Relaxed point defects in KNaPrNbO5 (P4/nmm)

Each is one defect in a periodic cell, named by the atoms that it adds and removes. Nearby atoms may have rearranged, and its site needn't be the most stable one. Unless it was free, the lattice is the bulk crystal's, which may come from another functional.

One O vacancy (K8Na8Nb8O39Pr8, charge +2), loosely relaxed in r2SCAN:
71
Lattice="-11.532 0 0 0 -11.532 0 -5.766 -5.766 8.2605" pbc="T T T"
K -4.229 -7.266 0.043
K -7.271 -4.231 0.043
O -7.113 -7.116 0.157
O -1.372 -7.243 0.252
K -1.325 -4.277 0.303
O -7.238 -1.373 0.25
K -4.272 -1.324 0.3
O -1.33 -1.33 0.326
Na -4.322 -10.056 1.906
Na -10.057 -4.32 1.906
Nb -7.155 -7.155 2.006
Nb -7.194 -12.941 2.099
Na -10.121 -10.117 2.068
Nb -12.943 -7.194 2.1
Na -4.29 -4.289 2.054
Nb -12.949 -12.947 2.174
O -5.851 -11.586 2.612
O -2.816 -11.615 2.636
O -8.505 -8.504 2.574
O -5.841 -8.514 2.608
O -2.805 -8.516 2.624
O -11.585 -5.85 2.61
O -8.514 -5.841 2.608
O -11.616 -2.815 2.635
O -8.517 -2.805 2.621
O -2.727 -5.861 2.687
O -5.845 -5.846 2.653
O -5.861 -2.726 2.685
O -2.741 -2.74 2.733
O -8.516 -11.664 2.873
O -11.666 -8.514 2.879
O -11.695 -11.696 3.107
Pr -10.03 -13.181 4.026
Pr -13.184 -10.032 4.026
Pr -7.104 -9.997 3.954
Pr -9.999 -7.102 3.953
Pr -4.345 -12.968 4.141
Pr -4.328 -7.164 4.119
Pr -12.969 -4.343 4.141
Pr -7.163 -4.325 4.118
O -8.729 -14.592 5.532
O -5.744 -11.396 5.501
O -8.78 -8.774 5.461
O -14.594 -8.727 5.536
O -5.701 -8.726 5.499
O -11.399 -5.739 5.5
O -8.728 -5.698 5.498
O -11.419 -14.556 5.556
O -14.523 -14.52 5.565
O -5.658 -14.51 5.571
O -14.559 -11.417 5.557
O -14.512 -5.656 5.572
O -5.654 -5.652 5.553
O -9.457 -11.705 5.869
O -11.708 -9.466 5.873
Nb -4.391 -10.077 6.119
Nb -10.078 -4.388 6.119
Na -13.023 -13.023 6.229
Nb -4.323 -4.322 6.164
Na -7.257 -12.964 6.265
Nb -9.963 -9.965 6.328
Na -12.963 -7.256 6.264
Na -7.21 -7.208 6.307
O -15.869 -15.864 8.023
O -10.07 -15.907 7.962
O -15.913 -10.067 7.962
K -7.217 -15.839 8.105
K -15.839 -7.212 8.107
K -12.97 -15.837 8.169
K -15.838 -12.965 8.167
O -9.832 -9.833 8.154

One O vacancy (K8Na8Nb8O39Pr8), loosely relaxed in r2SCAN:
71
Lattice="-11.532 0 0 0 -11.532 0 -5.766 -5.766 8.2605" pbc="T T T"
K -7.222 -10.084 0.021
K -10.083 -7.217 0.02
K -4.31 -7.225 0.037
K -7.222 -4.305 0.036
K -1.429 -4.338 0.046
K -4.336 -1.424 0.049
O -7.201 -7.202 0.241
O -1.432 -7.208 0.247
O -7.204 -1.426 0.246
O -1.42 -1.424 0.25
Na -10.103 -10.101 2.026
Na -4.314 -10.081 1.993
Na -10.082 -4.315 1.993
Na -4.342 -4.343 1.974
Nb -12.971 -12.971 2.109
Nb -7.195 -12.973 2.101
Nb -12.973 -7.194 2.101
Nb -7.209 -7.209 2.095
O -8.544 -8.547 2.618
O -8.525 -11.635 2.697
O -5.853 -11.641 2.668
O -2.776 -11.632 2.679
O -11.634 -8.525 2.697
O -5.873 -8.547 2.697
O -2.765 -8.537 2.705
O -11.641 -5.853 2.67
O -8.547 -5.876 2.701
O -5.877 -5.877 2.717
O -2.777 -5.865 2.697
O -11.634 -2.776 2.68
O -8.541 -2.768 2.695
O -5.866 -2.778 2.692
O -2.777 -2.776 2.675
O -11.651 -11.651 2.778
Pr -4.315 -12.971 4.121
Pr -10.051 -12.948 4.134
Pr -12.951 -10.053 4.132
Pr -7.202 -10.091 4.108
Pr -10.092 -7.202 4.11
Pr -4.332 -7.202 4.136
Pr -12.971 -4.312 4.121
Pr -7.202 -4.33 4.134
O -8.751 -8.75 5.416
O -5.638 -11.43 5.538
O -11.432 -5.634 5.537
O -14.519 -14.515 5.565
O -11.411 -14.475 5.559
O -8.739 -14.529 5.565
O -5.653 -14.522 5.56
O -8.78 -11.461 5.616
O -14.48 -11.409 5.554
O -11.461 -8.774 5.62
O -5.661 -8.764 5.566
O -14.532 -8.737 5.57
O -14.523 -5.65 5.561
O -8.764 -5.659 5.569
O -5.664 -5.661 5.58
Nb -4.315 -10.09 6.147
Nb -10.091 -4.312 6.145
Nb -10.056 -10.052 6.16
Na -7.223 -7.223 6.25
Nb -4.325 -4.323 6.159
Na -12.988 -12.982 6.283
Na -7.195 -12.972 6.267
Na -12.973 -7.194 6.267
O -15.865 -15.859 8.016
O -10.101 -15.859 8.002
O -10.272 -10.27 8.005
O -15.866 -10.099 8.003
K -7.22 -15.853 8.224
K -15.851 -7.218 8.23

One O vacancy (K8Na8Nb8O39Pr8, charge +1, atomic moments summing to 0.6 μB), loosely relaxed in r2SCAN:
71
Lattice="-11.532 0 0 0 -11.532 0 -5.766 -5.766 8.2605" pbc="T T T"
K -7.225 -10.106 0.007
K -10.106 -7.223 0.007
K -4.31 -7.218 0.064
K -7.218 -4.307 0.065
K -1.38 -4.278 0.115
K -4.275 -1.378 0.114
O -7.217 -7.218 0.247
O -1.444 -7.168 0.232
O -7.164 -1.441 0.23
O -1.36 -1.362 0.282
Na -10.12 -10.117 2.032
Na -4.341 -10.074 1.969
Na -10.075 -4.34 1.969
Na -4.326 -4.325 2.016
Nb -12.952 -12.951 2.135
Nb -7.176 -12.979 2.081
Nb -12.98 -7.174 2.083
Nb -7.221 -7.22 2.103
O -2.789 -11.614 2.648
O -11.615 -2.788 2.649
O -8.519 -11.658 2.684
O -5.857 -11.635 2.669
O -8.558 -8.558 2.696
O -5.891 -8.561 2.702
O -11.659 -8.519 2.685
O -2.798 -8.523 2.665
O -11.634 -5.857 2.67
O -8.561 -5.892 2.704
O -5.886 -5.887 2.686
O -2.775 -5.857 2.703
O -8.526 -2.798 2.659
O -5.859 -2.775 2.701
O -2.754 -2.753 2.682
O -11.658 -11.658 2.938
Pr -10.015 -13.065 4.049
Pr -13.067 -10.014 4.048
Pr -4.319 -12.977 4.129
Pr -7.188 -10.091 4.094
Pr -10.093 -7.188 4.095
Pr -4.342 -7.196 4.136
Pr -12.976 -4.316 4.129
Pr -7.197 -4.34 4.135
O -11.413 -14.48 5.547
O -8.739 -14.544 5.548
O -14.484 -11.411 5.544
O -5.656 -11.433 5.536
O -11.435 -5.652 5.535
O -14.525 -14.522 5.552
O -5.66 -14.522 5.567
O -8.908 -11.475 5.556
O -11.475 -8.906 5.558
O -5.668 -8.767 5.565
O -14.545 -8.737 5.552
O -8.724 -8.723 5.568
O -14.523 -5.658 5.567
O -8.768 -5.666 5.566
O -5.663 -5.66 5.563
Nb -4.327 -10.096 6.144
Nb -10.097 -4.325 6.143
Nb -10.011 -10.01 6.203
Nb -4.326 -4.325 6.158
Na -13.029 -13.026 6.286
Na -7.224 -12.962 6.254
Na -12.962 -7.223 6.253
Na -7.194 -7.193 6.284
O -15.866 -15.861 8.016
O -10.103 -15.852 7.995
O -15.859 -10.101 7.996
O -10.141 -10.138 8.045
K -7.225 -15.819 8.181
K -15.818 -7.224 8.185

K in place of one Na atom (K9Na7Nb8O40Pr8, charge +2), loosely relaxed in r2SCAN:
72
Lattice="-11.532 0 0 0 -11.532 0 -5.766 -5.766 8.2605" pbc="T T T"
K -1.756 -10.238 0.149
K -10.24 -1.752 0.149
K -6.935 -9.927 0.249
O -1.278 -7.406 0.16
K -9.928 -6.936 0.234
O -7.403 -1.281 0.162
O -6.92 -6.921 0.339
O -1.662 -1.663 0.321
K -10.026 -10.028 1.485
Na -4.307 -10.035 1.906
Na -10.033 -4.308 1.905
Nb -7.287 -12.887 2.005
Nb -12.886 -7.287 2.003
Na -4.3 -4.3 2.097
Nb -7.063 -7.062 2.173
Nb -1.508 -1.508 2.156
O -5.926 -11.522 2.528
O -11.519 -5.928 2.525
O -2.677 -5.924 2.503
O -5.924 -2.678 2.509
O -2.841 -11.623 2.552
O -2.715 -8.595 2.626
O -5.746 -8.471 2.631
O -8.471 -5.747 2.633
O -11.621 -2.84 2.55
O -8.594 -2.717 2.628
O -11.713 -11.713 2.702
O -8.402 -8.404 2.667
O -8.549 -11.608 2.787
O -11.607 -8.551 2.784
O -5.82 -5.821 3.142
O -2.736 -2.737 3.157
Pr -4.443 -12.749 3.899
Pr -12.747 -4.443 3.897
Pr -4.181 -7.324 4.015
Pr -7.323 -4.183 4.015
Pr -10.112 -12.923 4.14
Pr -12.921 -10.111 4.14
Pr -7.225 -10.034 4.124
Pr -10.034 -7.227 4.122
O -5.395 -14.593 5.227
O -14.584 -5.399 5.223
O -11.466 -14.549 5.47
O -8.767 -14.47 5.546
O -14.547 -11.466 5.471
O -5.687 -11.392 5.474
O -14.47 -8.766 5.543
O -8.756 -8.755 5.527
O -5.609 -8.724 5.502
O -11.39 -5.687 5.469
O -8.722 -5.609 5.505
O -11.42 -11.419 5.586
O -8.738 -11.415 5.608
O -11.416 -8.738 5.608
Nb -15.758 -15.766 6.119
Nb -4.309 -10.095 6.087
Nb -10.095 -4.311 6.087
Na -7.138 -12.99 6.215
Nb -10.084 -10.084 6.181
Na -12.99 -7.135 6.215
Na -7.285 -7.285 6.339
O -5.699 -5.729 6.321
Na -13.004 -13.006 6.363
O -14.684 -14.693 7.148
O -16.695 -16.689 7.608
O -10.126 -15.849 7.933
O -15.847 -10.119 7.932
O -10.066 -10.061 8.037
K -9.967 -12.934 8.128
K -12.935 -9.967 8.128
K -7.207 -10.201 8.155
K -10.2 -7.207 8.156

K in place of one Na atom (K9Na7Nb8O40Pr8, charge +1, atomic moments summing to 0.9 μB), loosely relaxed in r2SCAN:
72
Lattice="-11.532 0 0 0 -11.532 0 -5.766 -5.766 8.2605" pbc="T T T"
K -6.993 -9.973 0.125
K -9.974 -6.992 0.105
K -1.716 -10.209 0.228
O -1.278 -7.345 0.192
K -10.21 -1.716 0.232
O -7.34 -1.284 0.192
O -7.027 -7.026 0.291
O -1.661 -1.662 0.341
K -10.039 -10.041 1.474
Nb -7.264 -12.893 2.039
Na -4.33 -10.043 1.957
Nb -12.891 -7.265 2.04
Na -10.039 -4.332 1.957
Nb -7.107 -7.107 2.129
Na -4.241 -4.241 2.067
Nb -13.048 -13.048 2.18
O -2.678 -5.902 2.539
O -5.902 -2.679 2.546
O -2.843 -11.637 2.603
O -5.908 -11.538 2.622
O -2.703 -8.595 2.602
O -11.535 -5.909 2.617
O -11.635 -2.844 2.599
O -8.592 -2.705 2.607
O -11.714 -11.715 2.712
O -5.796 -8.479 2.68
O -8.437 -8.439 2.694
O -8.478 -5.797 2.688
O -8.535 -11.602 2.802
O -11.6 -8.537 2.8
O -5.77 -5.772 2.784
O -2.748 -2.749 3.17
Pr -4.445 -12.794 4.002
Pr -4.209 -7.269 4.031
Pr -12.793 -4.447 3.999
Pr -7.268 -4.211 4.036
Pr -10.104 -12.924 4.144
Pr -12.922 -10.103 4.144
Pr -7.212 -10.026 4.152
Pr -10.027 -7.216 4.151
O -5.762 -5.764 5.159
O -5.502 -14.556 5.327
O -14.555 -5.504 5.321
O -11.456 -14.533 5.499
O -8.764 -14.464 5.526
O -14.531 -11.456 5.501
O -14.464 -8.763 5.523
O -11.382 -5.674 5.546
O -11.409 -11.409 5.593
O -8.732 -11.41 5.621
O -5.674 -11.383 5.553
O -11.408 -8.732 5.623
O -8.732 -8.732 5.573
O -5.596 -8.724 5.564
O -8.724 -5.597 5.568
Nb -4.287 -10.076 6.122
Nb -10.078 -4.289 6.124
Na -7.137 -13.013 6.237
Nb -10.068 -10.07 6.188
Na -13.015 -7.134 6.236
Nb -4.346 -4.35 6.154
Na -13.031 -13.034 6.325
Na -7.152 -7.152 6.326
O -14.693 -14.701 6.971
O -16.728 -16.73 7.558
O -10.109 -15.796 7.974
O -15.795 -10.101 7.973
O -10.052 -10.052 8.043
K -7.175 -10.17 8.142
K -10.168 -7.176 8.136
K -9.995 -12.902 8.202
K -12.902 -9.996 8.2

Na in place of one Pr atom (K8Na9Nb8O40Pr7, charge -2), loosely relaxed in r2SCAN:
72
Lattice="-11.532 0 0 0 -11.532 0 -5.766 -5.766 8.2605" pbc="T T T"
K -10.085 -7.205 0.008
K -4.334 -1.441 0.007
O -1.439 -7.166 0.219
O -7.205 -7.136 0.247
O -7.221 -1.526 0.242
O -1.439 -1.477 0.218
K -7.203 -10.096 0.292
Na -10.048 -10.089 2.036
Na -4.359 -10.087 2.034
Na -10.077 -4.324 2.008
Na -4.343 -4.324 2.007
Nb -7.211 -12.971 2.112
Nb -12.973 -7.189 2.079
Nb -7.208 -7.212 2.118
Nb -12.973 -1.457 2.078
O -11.635 -11.651 2.635
O -8.583 -11.7 2.6
O -5.816 -11.711 2.564
O -2.775 -11.649 2.635
O -11.638 -8.531 2.63
O -8.592 -8.474 2.595
O -5.827 -8.478 2.601
O -2.778 -8.529 2.632
O -11.636 -5.869 2.701
O -2.778 -5.865 2.697
O -11.637 -2.781 2.697
O -2.778 -2.781 2.69
O -8.532 -5.837 2.765
O -5.881 -5.84 2.768
O -8.536 -2.81 2.765
O -5.886 -2.812 2.767
Pr -10.069 -12.95 4.129
Pr -4.35 -12.95 4.119
Pr -12.973 -10.089 4.108
Na -7.206 -10.088 4.137
Pr -10.07 -7.23 4.129
Pr -4.35 -7.228 4.128
Pr -12.973 -4.322 4.125
Pr -7.208 -4.322 4.15
O -14.518 -14.516 5.545
O -14.493 -11.416 5.493
O -11.463 -11.413 5.494
O -14.492 -8.767 5.492
O -11.461 -8.761 5.491
O -11.431 -14.516 5.553
O -8.768 -14.518 5.626
O -5.647 -14.515 5.628
O -5.602 -11.461 5.63
O -14.518 -5.659 5.552
O -11.434 -5.658 5.556
O -8.77 -5.66 5.624
O -5.65 -5.655 5.628
O -8.826 -11.473 5.666
O -8.822 -8.708 5.661
O -5.594 -8.7 5.666
Nb -10.088 -10.089 6.141
Nb -4.335 -10.091 6.138
Na -12.978 -12.961 6.249
Na -7.204 -12.927 6.216
Na -12.977 -7.22 6.246
Na -7.21 -7.238 6.218
Nb -15.837 -4.32 6.174
Nb -10.11 -4.322 6.173
O -15.811 -15.851 8.034
O -10.135 -15.851 8.033
O -15.795 -10.099 8.009
O -10.169 -10.085 8.012
K -7.215 -10.082 7.988
K -12.981 -10.095 8.248
K -15.858 -7.212 8.245
K -7.206 -15.852 8.25
K -10.092 -12.966 8.251

Na in place of one Pr atom (K8Na9Nb8O40Pr7), loosely relaxed in r2SCAN:
72
Lattice="-11.532 0 0 0 -11.532 0 -5.766 -5.766 8.2605" pbc="T T T"
K -7.21 -10.091 0.177
K -9.998 -7.291 0.19
O -1.408 -7.208 0.176
K -9.999 -1.358 0.182
O -1.404 -1.437 0.177
O -7.125 -7.238 0.286
O -7.133 -1.415 0.285
K -7.033 -4.327 0.393
Na -4.301 -4.328 1.921
Na -10.057 -10.092 1.98
Nb -12.944 -7.207 2.027
Nb -12.94 -1.44 2.027
Na -4.409 -10.089 2.074
Na -10.029 -4.326 2.068
Nb -7.189 -12.93 2.152
Nb -7.187 -7.253 2.154
O -8.618 -11.698 2.56
O -11.633 -11.616 2.597
O -11.639 -8.568 2.593
O -8.623 -8.48 2.553
O -11.618 -5.891 2.629
O -2.758 -5.851 2.608
O -11.617 -2.761 2.63
O -2.756 -2.801 2.598
O -2.765 -11.671 2.666
O -2.769 -8.511 2.666
O -5.844 -5.816 2.683
O -5.849 -2.839 2.678
O -5.86 -11.701 2.841
O -8.487 -5.858 2.776
O -8.491 -2.79 2.777
O -5.867 -8.486 2.853
Pr -4.27 -13.109 3.953
Pr -12.925 -10.089 3.999
Na -7.398 -10.085 4.005
Pr -4.274 -7.077 3.962
Pr -10.071 -12.953 4.124
Pr -10.071 -7.229 4.123
Pr -12.923 -4.325 4.101
Pr -7.2 -4.324 4.154
O -11.528 -8.762 5.446
O -14.485 -14.539 5.481
O -11.417 -14.52 5.518
O -11.534 -11.416 5.451
O -11.418 -5.658 5.515
O -14.486 -5.643 5.488
O -8.751 -14.519 5.629
O -5.617 -14.482 5.586
O -14.69 -11.53 5.565
O -8.89 -11.481 5.629
O -14.665 -8.657 5.569
O -8.884 -8.707 5.62
O -8.754 -5.663 5.626
O -5.62 -5.692 5.588
O -5.958 -10.817 5.894
O -5.947 -9.289 5.945
Nb -10.143 -10.09 6.105
Nb -4.281 -4.324 6.131
Na -7.236 -12.9 6.2
Na -7.242 -7.278 6.2
Nb -10.1 -4.325 6.164
Na -12.976 -12.987 6.279
Nb -15.631 -10.086 6.317
Na -12.97 -7.193 6.28
O -15.772 -15.853 7.981
O -10.154 -15.857 8.024
O -10.178 -10.086 7.968
K -7.206 -15.855 8.121
K -10.077 -12.962 8.115
O -15.454 -10.1 8.134
K -10.077 -7.216 8.132
K -7.337 -10.087 8.2

Na in place of one Pr atom (K8Na9Nb8O40Pr7, charge +2, atomic moments summing to 1.7 μB), loosely relaxed in r2SCAN:
72
Lattice="-11.532 0 0 0 -11.532 0 -5.766 -5.766 8.2605" pbc="T T T"
K -7.207 -10.093 0.035
K -10 -7.283 0.141
K -10.006 -1.368 0.14
O -1.39 -7.213 0.193
O -1.392 -1.429 0.195
O -7.106 -7.248 0.271
K -7.041 -4.325 0.336
O -7.124 -1.408 0.269
Na -4.295 -4.326 1.947
Na -10.062 -10.091 1.978
Na -4.407 -10.088 2.045
Nb -12.939 -7.206 2.037
Na -10.044 -4.326 2.027
Nb -12.939 -1.439 2.04
Nb -7.155 -12.945 2.122
Nb -7.146 -7.236 2.123
O -8.597 -11.698 2.596
O -8.6 -8.477 2.585
O -11.614 -5.883 2.64
O -2.756 -5.862 2.623
O -11.616 -2.767 2.635
O -2.757 -2.787 2.618
O -2.763 -11.656 2.668
O -11.631 -11.623 2.654
O -11.633 -8.558 2.653
O -2.763 -8.523 2.664
O -8.511 -5.887 2.728
O -5.858 -5.818 2.67
O -8.514 -2.766 2.73
O -5.865 -2.835 2.67
O -5.855 -11.694 2.81
O -5.864 -8.495 2.832
Pr -4.259 -13.098 3.976
Pr -12.966 -10.089 3.966
Na -7.364 -10.087 4.004
Pr -4.26 -7.086 3.982
Pr -10.097 -13.001 4.093
Pr -10.098 -7.182 4.1
Pr -12.938 -4.323 4.093
Pr -7.197 -4.323 4.173
O -14.504 -14.542 5.499
O -11.423 -14.516 5.517
O -11.51 -11.389 5.536
O -11.513 -8.787 5.535
O -11.427 -5.658 5.522
O -14.506 -5.642 5.495
O -8.759 -14.516 5.594
O -5.634 -14.487 5.56
O -14.682 -11.528 5.558
O -8.893 -11.473 5.626
O -14.669 -8.663 5.554
O -8.887 -8.705 5.625
O -8.761 -5.663 5.59
O -5.637 -5.692 5.562
O -5.978 -10.833 5.869
O -5.975 -9.314 5.91
Nb -4.312 -4.326 6.134
Na -7.235 -12.913 6.22
Nb -10.128 -10.084 6.172
Na -7.237 -7.263 6.222
Nb -10.098 -4.322 6.16
Na -12.987 -12.989 6.286
Nb -15.649 -10.09 6.297
Na -12.987 -7.192 6.286
O -15.811 -15.856 7.98
O -10.136 -15.852 8.011
O -10.129 -10.085 8.014
O -15.484 -10.097 8.11
K -7.216 -15.854 8.17
K -10.055 -12.986 8.175
K -10.061 -7.186 8.185
K -7.256 -10.087 8.258

Na in place of one Pr atom (K8Na9Nb8O40Pr7, charge -1, atomic moments summing to 0.9 μB), loosely relaxed in r2SCAN:
72
Lattice="-11.532 0 0 0 -11.532 0 -5.766 -5.766 8.2605" pbc="T T T"
K -1.437 -10.094 0.017
K -4.325 -7.209 0.002
K -7.21 -4.319 0.036
K -10.083 -1.434 0.037
K -7.205 -10.088 0.246
O -1.442 -7.168 0.227
O -7.211 -7.147 0.241
O -7.184 -1.488 0.247
O -1.442 -1.488 0.228
Na -10.06 -10.086 2.029
Na -4.355 -10.093 2.027
Na -10.086 -4.323 1.998
Na -4.327 -4.323 2.003
Nb -7.2 -12.958 2.111
Nb -12.973 -7.185 2.083
Nb -7.207 -7.217 2.105
Nb -12.975 -1.464 2.085
O -8.594 -11.703 2.595
O -5.839 -11.686 2.638
O -2.78 -11.653 2.639
O -11.639 -11.649 2.632
O -11.635 -8.53 2.638
O -8.583 -8.48 2.612
O -5.823 -8.479 2.593
O -2.774 -8.532 2.637
O -11.633 -5.869 2.704
O -2.779 -5.869 2.705
O -8.529 -5.843 2.746
O -5.888 -5.843 2.747
O -11.631 -2.779 2.707
O -8.522 -2.804 2.737
O -2.777 -2.783 2.709
O -5.88 -2.799 2.751
Pr -10.08 -12.96 4.128
Pr -4.335 -12.959 4.138
Pr -12.973 -10.088 4.074
Na -7.197 -10.093 4.116
Pr -10.078 -7.221 4.131
Pr -4.336 -7.222 4.128
Pr -12.973 -4.324 4.132
Pr -7.205 -4.323 4.178
O -14.487 -11.407 5.501
O -11.453 -11.414 5.495
O -14.491 -8.763 5.499
O -11.456 -8.77 5.499
O -14.519 -14.517 5.564
O -11.428 -14.518 5.562
O -8.768 -14.519 5.604
O -5.65 -14.523 5.614
O -5.601 -8.721 5.644
O -14.517 -5.662 5.556
O -11.426 -5.662 5.56
O -8.764 -5.658 5.607
O -5.649 -5.662 5.611
O -8.816 -11.466 5.656
O -5.582 -11.482 5.691
O -8.826 -8.704 5.677
Na -7.209 -12.949 6.232
Nb -10.087 -10.094 6.151
Nb -4.326 -10.084 6.15
Na -7.202 -7.237 6.231
Nb -15.839 -4.328 6.176
Nb -10.106 -4.324 6.175
Na -12.972 -12.96 6.256
Na -12.973 -7.219 6.258
O -15.824 -15.858 8.032
O -10.121 -15.857 8.031
O -15.784 -10.068 8.014
O -10.168 -10.098 8.014
K -7.212 -10.093 7.959
K -15.86 -12.966 8.247
K -10.081 -7.214 8.235

Na in place of one Pr atom (K8Na9Nb8O40Pr7, charge +1, atomic moments summing to 0.9 μB), loosely relaxed in r2SCAN:
72
Lattice="-11.532 0 0 0 -11.532 0 -5.766 -5.766 8.2605" pbc="T T T"
K -7.21 -10.089 0.093
K -10.005 -7.29 0.166
O -1.397 -7.224 0.185
K -10.001 -1.362 0.177
O -1.404 -1.439 0.186
O -7.109 -7.244 0.276
K -7.013 -4.322 0.349
O -7.113 -1.401 0.28
Na -4.298 -4.317 1.927
Na -10.063 -10.089 1.98
Nb -12.94 -7.208 2.032
Nb -12.944 -1.44 2.034
Nb -7.165 -12.925 2.139
Na -4.407 -10.086 2.063
Nb -7.168 -7.249 2.135
Na -10.032 -4.321 2.05
O -8.616 -11.7 2.568
O -11.639 -11.618 2.622
O -11.636 -8.561 2.624
O -8.621 -8.472 2.555
O -11.616 -5.882 2.629
O -2.757 -5.85 2.606
O -11.619 -2.763 2.633
O -2.761 -2.791 2.621
O -2.77 -11.664 2.67
O -2.767 -8.513 2.664
O -5.862 -5.809 2.669
O -5.859 -2.828 2.678
O -5.863 -11.686 2.845
O -5.868 -8.484 2.848
O -8.499 -5.874 2.757
O -8.497 -2.768 2.758
Pr -4.263 -13.096 3.982
Pr -12.945 -10.089 3.988
Na -7.38 -10.088 4.013
Pr -4.26 -7.073 3.966
Pr -10.092 -12.967 4.126
Pr -10.094 -7.211 4.124
Pr -12.93 -4.322 4.094
Pr -7.192 -4.323 4.184
O -14.495 -14.536 5.5
O -11.422 -14.52 5.521
O -11.52 -11.398 5.483
O -11.523 -8.775 5.486
O -11.424 -5.657 5.521
O -14.493 -5.641 5.489
O -8.757 -14.518 5.614
O -5.627 -14.489 5.575
O -14.659 -11.521 5.568
O -8.882 -11.482 5.614
O -14.696 -8.652 5.553
O -8.879 -8.701 5.596
O -8.756 -5.662 5.612
O -5.628 -5.694 5.571
O -5.972 -9.389 5.901
O -5.946 -10.906 5.964
Nb -10.113 -10.087 6.12
Nb -4.292 -4.326 6.134
Na -7.237 -12.907 6.209
Na -7.233 -7.289 6.207
Nb -10.096 -4.325 6.165
Na -12.973 -12.987 6.284
Nb -15.633 -10.095 6.316
Na -12.983 -7.196 6.283
O -15.789 -15.858 7.981
O -10.143 -15.855 8.02
O -10.128 -10.081 7.976
K -7.211 -15.861 8.149
K -10.059 -12.968 8.13
O -15.442 -10.065 8.129
K -10.064 -7.205 8.142
K -7.294 -10.097 8.248

One interstitial Nb atom (K8Na8Nb9O40Pr8, charge +3), loosely relaxed in r2SCAN:
73
Lattice="-11.532 0 0 0 -11.532 0 -5.766 -5.766 8.2605" pbc="T T T"
K -1.442 -10.21 0.041
K -7.148 -4.302 0.038
K -1.519 -4.305 0.083
K -7.247 -10.178 0.174
K -4.357 -7.363 0.31
O -7.457 -7.261 0.3
O -7.122 -1.51 0.303
O -1.529 -1.478 0.301
K -10.084 -1.325 0.269
O -0.985 -7.395 0.368
Na -10.33 -8.556 1.109
Na -4.326 -4.365 1.882
Na -10.09 -4.466 2.023
Nb -12.982 -13.004 2.131
Na -4.311 -10.157 2.054
Nb -7.288 -7.233 2.136
Nb -7.18 -1.52 2.133
Nb -12.898 -7.24 2.178
O -11.513 -11.596 2.421
O -8.652 -11.688 2.465
O -5.955 -5.912 2.549
O -2.706 -5.9 2.466
O -5.968 -8.582 2.654
O -2.727 -8.559 2.695
O -8.51 -2.874 2.707
O -11.635 -2.804 2.702
O -5.833 -2.823 2.707
O -2.78 -2.803 2.689
O -5.91 -11.674 2.788
O -2.716 -11.655 2.821
O -8.751 -8.851 2.781
O -11.502 -8.791 2.927
O -8.618 -6.065 2.906
O -11.592 -6.024 2.931
Nb -10.073 -10.396 3.194
Pr -4.316 -13.01 4.109
Pr -4.337 -7.171 4.097
Pr -10.059 -13.291 4.174
Pr -6.999 -10.086 4.215
Pr -7.212 -4.362 4.197
Pr -12.952 -4.33 4.177
Pr -13.166 -10.045 4.258
Pr -10.108 -7.241 4.434
O -8.893 -11.255 4.913
O -11.332 -11.334 4.971
O -14.529 -5.646 5.399
O -5.65 -8.674 5.528
O -5.642 -5.66 5.476
O -11.422 -14.56 5.627
O -14.504 -14.496 5.564
O -5.649 -14.516 5.564
O -14.563 -8.651 5.574
O -8.732 -14.546 5.666
O -5.651 -11.368 5.698
O -14.536 -11.342 5.712
O -11.436 -5.672 5.738
O -8.74 -5.661 5.724
O -11.532 -8.755 5.912
O -8.701 -8.74 5.897
Nb -10.112 -10.039 6.071
Nb -4.307 -4.33 6.101
Nb -15.869 -9.956 6.242
Nb -10.092 -15.898 6.298
Na -12.901 -12.972 6.267
Na -7.18 -13.023 6.355
Na -7.139 -7.18 6.356
Na -13.063 -7.147 6.363
K -15.73 -12.727 7.545
O -15.815 -15.898 7.946
O -10.094 -10.607 7.873
O -10.089 -15.878 8.137
O -15.882 -9.945 8.08
K -10.097 -7.262 8.239

One interstitial Nb atom (K8Na8Nb9O40Pr8, charge +1), loosely relaxed in r2SCAN:
73
Lattice="-11.532 0 0 0 -11.532 0 -5.766 -5.766 8.2605" pbc="T T T"
O -4.324 -4.351 0.092
O -7.292 -7.292 0.258
O -1.35 -7.31 0.258
K -4.322 -7.235 0.303
K -7.225 -4.339 0.297
K -1.428 -4.338 0.312
O -7.278 -1.383 0.261
K -4.321 -1.436 0.308
O -1.364 -1.364 0.259
Na -10.142 -10.027 1.513
Na -4.319 -10.105 1.996
Na -10.089 -4.342 1.995
Nb -12.903 -12.91 2.109
Nb -7.278 -12.916 2.11
Nb -12.904 -7.289 2.109
Nb -7.28 -7.287 2.108
Na -4.326 -4.336 2.215
O -5.924 -5.935 2.632
O -2.725 -5.935 2.613
O -5.922 -2.738 2.646
O -2.724 -2.736 2.628
O -11.545 -11.554 2.719
O -8.634 -11.559 2.712
O -5.881 -11.636 2.683
O -2.763 -11.634 2.696
O -11.547 -8.644 2.728
O -8.636 -8.645 2.716
O -5.885 -8.572 2.674
O -2.762 -8.572 2.69
O -11.621 -5.899 2.687
O -8.557 -5.895 2.692
O -11.619 -2.774 2.678
O -8.558 -2.779 2.686
Nb -10.088 -10.104 3.975
Pr -4.326 -12.966 4.098
Pr -4.327 -7.244 4.087
Pr -12.948 -4.333 4.088
Pr -7.227 -4.334 4.098
Pr -10.089 -13.103 4.158
Pr -13.089 -10.102 4.167
Pr -7.088 -10.103 4.155
Pr -10.09 -7.101 4.164
O -14.507 -14.523 5.444
O -14.505 -5.687 5.42
O -5.67 -5.686 5.446
O -5.668 -14.524 5.469
O -11.344 -11.358 5.486
O -8.832 -11.359 5.479
O -11.343 -8.847 5.492
O -8.832 -8.847 5.484
O -11.44 -14.547 5.597
O -8.743 -14.547 5.605
O -14.536 -11.451 5.612
O -5.647 -11.45 5.6
O -14.537 -8.752 5.602
O -5.647 -8.753 5.592
O -11.441 -5.657 5.599
O -8.742 -5.657 5.608
Nb -4.314 -4.346 5.97
Nb -4.326 -10.098 6.2
Nb -10.094 -4.337 6.202
Na -12.938 -12.957 6.263
Na -7.243 -12.952 6.264
Na -7.235 -7.255 6.264
Na -12.945 -7.249 6.264
Nb -10.085 -10.105 6.461
O -15.816 -15.909 7.791
O -10.094 -15.866 8.05
K -7.228 -15.87 8.047
K -15.853 -12.959 8.044
O -15.865 -10.097 8.047
K -12.955 -15.871 8.109
K -15.853 -7.233 8.107
